Relaxed surfaces of Ca3Sr2V3O13 (P-1)

Miller indices refer to the conventional cell with roughly a = 9.9 Å, b = 9.9 Å, c = 7.1 Å, alpha = 90.0°, beta = 90.0°, gamma = 120.0°. A slab's termination, or an adsorbate's site, needn't be the most stable one. Unless it was free, the lattice is the bulk crystal's, which may come from another functional.

A (01-1) slab with H added as an adsorbate (Ca12HO52Sr8V12, net moment 1 μB), relaxed in r2SCAN+U with the first 23 atoms held:
85
Lattice="9.8292 0 0 4.8922 11.1251 0 0 0 26.9564" pbc="T T F"
O 5.484 4.273 6.553
Sr 3.678 5.943 7.105
O 8.196 5.192 7.292
O 7.76 9.082 7.392
O 4.962 0.016 7.484
O 11.184 4.776 7.721
V 6.587 4.932 7.699
Ca 4.895 2.261 8.037
O 2.527 2.147 8.149
V 8.954 9.881 8.232
O 5.812 6.353 8.269
O 13.112 7.932 8.521
Ca 9.613 6.41 8.61
Ca 12.115 10.08 8.704
V 2.154 3.677 8.766
O 10.187 8.739 8.759
O 3.71 4.388 8.896
O 6.552 3.753 8.971
Sr 6.059 8.672 9.327
O 6.786 1.046 9.414
Sr 8.748 2.707 9.613
O 14.248 10.649 9.578
O 8.201 10.387 9.704
O 11.334 6.449 10.218
O 8.046 7.437 10.221
V 12.676 7.481 10.16
O 11.22 3.327 10.27
O 9.923 0.646 10.381
O 4.563 2.209 10.516
O 8.975 4.942 10.54
Ca 2.374 1.143 10.588
Ca 5.123 4.618 10.606
V 6.052 1.449 10.912
O 4.177 6.776 10.927
O 12.163 8.961 10.858
Ca 9.732 8.928 11.235
V 8.124 6.159 11.36
O 7.169 2.513 11.639
O 5.855 0.038 11.845
O 5.531 8.95 11.839
O 6.646 5.584 12.008
Sr 13.456 10.667 12.181
Sr 11.05 5.018 12.281
O 8.049 9.995 12.499
O 3.907 4.473 12.586
O 9.153 6.725 12.574
O 2.581 1.985 12.787
V 6.529 9.485 13.087
Ca 4.991 6.648 13.297
V 3.697 3.061 13.507
O 10.499 8.847 13.541
O 12.401 6.69 13.642
Ca 7.335 3.478 13.848
O 5.179 2.309 13.939
O 5.679 10.727 13.889
Ca 9.531 11.023 13.865
O 9.641 3.929 14.046
O 8.357 1.264 14.192
O 6.567 8.212 14.239
V 11.835 8.164 14.317
O 13.122 9.26 14.281
Sr 0.991 1.86 14.778
O 6.423 5.301 14.836
O 10.253 5.021 14.857
O 2.931 3.481 14.974
Sr 8.629 7 15.054
O 3.15 0.766 15.539
O 6.05 0.185 15.568
V 7.599 0.921 15.695
Ca 2.543 5.559 15.782
Ca 5.02 9.302 15.834
O 4.454 7.018 15.904
O 11.356 7.705 15.938
O 8.894 9.316 16.136
O 7.201 2.438 16.322
Ca 4.827 2.254 16.388
V 5.607 5.765 16.366
O 13.319 10.963 16.74
V 8.077 10.678 16.784
O 4.61 4.473 16.943
O 7.149 6.631 17.092
Sr 11.022 9.723 17.312
O 6.51 10.292 17.258
O 4.293 0.197 17.93
H 7.128 6.955 17.994

A (01-1) slab with H added as an adsorbate (Ca12HO52Sr8V12, net moment 1 μB), relaxed in r2SCAN+U with the first 23 atoms held:
85
Lattice="9.8292 0 0 4.8922 11.1251 0 0 0 26.9564" pbc="T T F"
O 5.484 4.273 6.553
Sr 3.678 5.943 7.105
O 8.196 5.192 7.292
O 7.76 9.082 7.392
O 4.962 0.016 7.484
O 11.184 4.776 7.721
V 6.587 4.932 7.699
Ca 4.895 2.261 8.037
O 2.527 2.147 8.149
V 8.954 9.881 8.232
O 5.812 6.353 8.269
O 13.112 7.932 8.521
Ca 9.613 6.41 8.61
Ca 12.115 10.08 8.704
V 2.154 3.677 8.766
O 10.187 8.739 8.759
O 3.71 4.388 8.896
O 6.552 3.753 8.971
Sr 6.059 8.672 9.327
O 6.786 1.046 9.414
Sr 8.748 2.707 9.613
O 14.248 10.649 9.578
O 8.201 10.387 9.704
O 11.31 6.447 10.22
O 8.067 7.448 10.241
V 12.652 7.477 10.153
O 11.224 3.325 10.273
O 9.944 0.645 10.366
O 4.578 2.217 10.531
Ca 2.393 1.142 10.614
Ca 5.107 4.606 10.614
O 8.951 4.931 10.585
V 6.068 1.451 10.915
O 4.151 6.763 10.908
O 12.156 8.957 10.859
Ca 9.73 8.93 11.242
V 8.101 6.168 11.387
O 7.213 2.482 11.655
O 5.865 0.036 11.831
O 5.537 8.907 11.826
O 6.592 5.633 11.983
Sr 13.475 10.67 12.159
Sr 10.991 4.988 12.299
O 8.048 10.03 12.455
O 3.874 4.498 12.608
O 9.101 6.701 12.638
O 2.658 1.956 12.834
V 6.557 9.466 13.052
Ca 4.9 6.725 13.188
V 3.724 3.086 13.546
O 12.274 6.72 13.574
O 10.419 8.893 13.58
Ca 4.613 0.002 13.824
O 5.695 10.695 13.848
O 5.233 2.368 13.949
Ca 7.433 3.364 13.893
O 9.709 3.847 14.139
O 8.411 1.163 14.228
O 6.608 8.207 14.221
O 13.126 9.22 14.198
V 11.778 8.19 14.293
O 6.507 5.25 14.811
Sr 1.085 1.748 14.895
O 10.226 5.016 14.907
O 2.969 3.497 15.021
Sr 8.596 7.018 15.199
O 6.08 0.052 15.509
O 3.279 0.792 15.541
O 4.448 6.911 15.611
V 7.611 0.788 15.705
Ca 2.525 5.577 15.735
Ca 5.003 9.226 15.726
O 11.364 7.724 15.932
V 5.674 5.795 16.22
O 7.232 2.315 16.325
Ca 4.885 2.288 16.426
O 8.734 9.199 16.575
O 13.275 10.808 16.79
V 8.156 10.788 16.933
O 4.751 4.558 16.978
O 6.206 10.838 16.956
O 6.797 6.646 17.101
Sr 11.007 9.686 17.387
H 5.691 10.973 17.755
O 4.47 0.423 17.918

A (01-1) slab with H added as an adsorbate (Ca12HO52Sr8V12, net moment 1 μB), relaxed in r2SCAN+U with the first 23 atoms held:
85
Lattice="9.8292 0 0 4.8922 11.1251 0 0 0 26.9564" pbc="T T F"
O 5.484 4.273 6.553
Sr 3.678 5.943 7.105
O 8.196 5.192 7.292
O 7.76 9.082 7.392
O 4.962 0.016 7.484
O 11.184 4.776 7.721
V 6.587 4.932 7.699
Ca 4.895 2.261 8.037
O 2.527 2.147 8.149
V 8.954 9.881 8.232
O 5.812 6.353 8.269
O 13.112 7.932 8.521
Ca 9.613 6.41 8.61
Ca 12.115 10.08 8.704
V 2.154 3.677 8.766
O 10.187 8.739 8.759
O 3.71 4.388 8.896
O 6.552 3.753 8.971
Sr 6.059 8.672 9.327
O 6.786 1.046 9.414
Sr 8.748 2.707 9.613
O 14.248 10.649 9.578
O 8.201 10.387 9.704
V 12.665 7.461 10.138
O 11.189 3.304 10.247
O 11.35 6.4 10.186
O 8.027 7.428 10.239
O 9.926 0.637 10.391
O 4.568 2.196 10.559
O 8.936 4.932 10.552
Ca 2.374 1.163 10.688
Ca 5.121 4.583 10.678
O 4.212 6.773 10.843
V 6.072 1.446 10.915
O 12.165 8.925 10.873
Ca 9.736 8.923 11.246
V 8.125 6.164 11.387
O 7.186 2.502 11.661
O 5.911 0.008 11.811
O 5.586 8.935 11.871
O 6.665 5.628 12.124
Sr 11.053 4.86 12.214
Sr 13.502 10.643 12.183
O 9.232 6.756 12.526
O 8.085 10.023 12.538
O 3.966 4.578 12.694
O 2.42 2.173 12.831
Ca 4.808 6.826 13.073
V 6.583 9.469 13.135
O 12.203 6.697 13.501
V 3.728 3.083 13.614
O 10.512 8.919 13.637
Ca 4.752 0.007 13.8
Ca 7.365 3.34 13.939
O 5.71 10.674 13.944
O 9.609 3.83 13.996
O 5.283 2.328 14.088
O 8.352 1.139 14.249
O 13.319 9.038 14.184
O 6.638 8.169 14.267
V 11.873 8.153 14.3
Sr 1.061 1.807 14.836
O 10.244 4.917 14.773
Sr 8.814 7.072 14.915
O 3.031 3.28 15.291
O 7.007 5.285 15.396
O 4.501 6.461 15.373
O 3.237 0.464 15.468
Ca 2.469 5.401 15.548
O 10.965 11.116 15.605
V 7.616 0.74 15.755
O 11.489 7.645 15.934
Ca 5.118 9.198 15.916
V 5.713 5.778 16.35
Ca 4.829 2.144 16.42
O 7.239 2.223 16.451
O 8.823 9.004 16.547
O 13.321 10.723 16.762
V 8.105 10.555 16.85
O 5.021 4.497 17.145
O 6.076 7.299 17.336
O 6.496 10.387 17.302
Sr 11.03 9.601 17.419
H 6.891 7.562 17.774
O 4.314 0.198 17.928
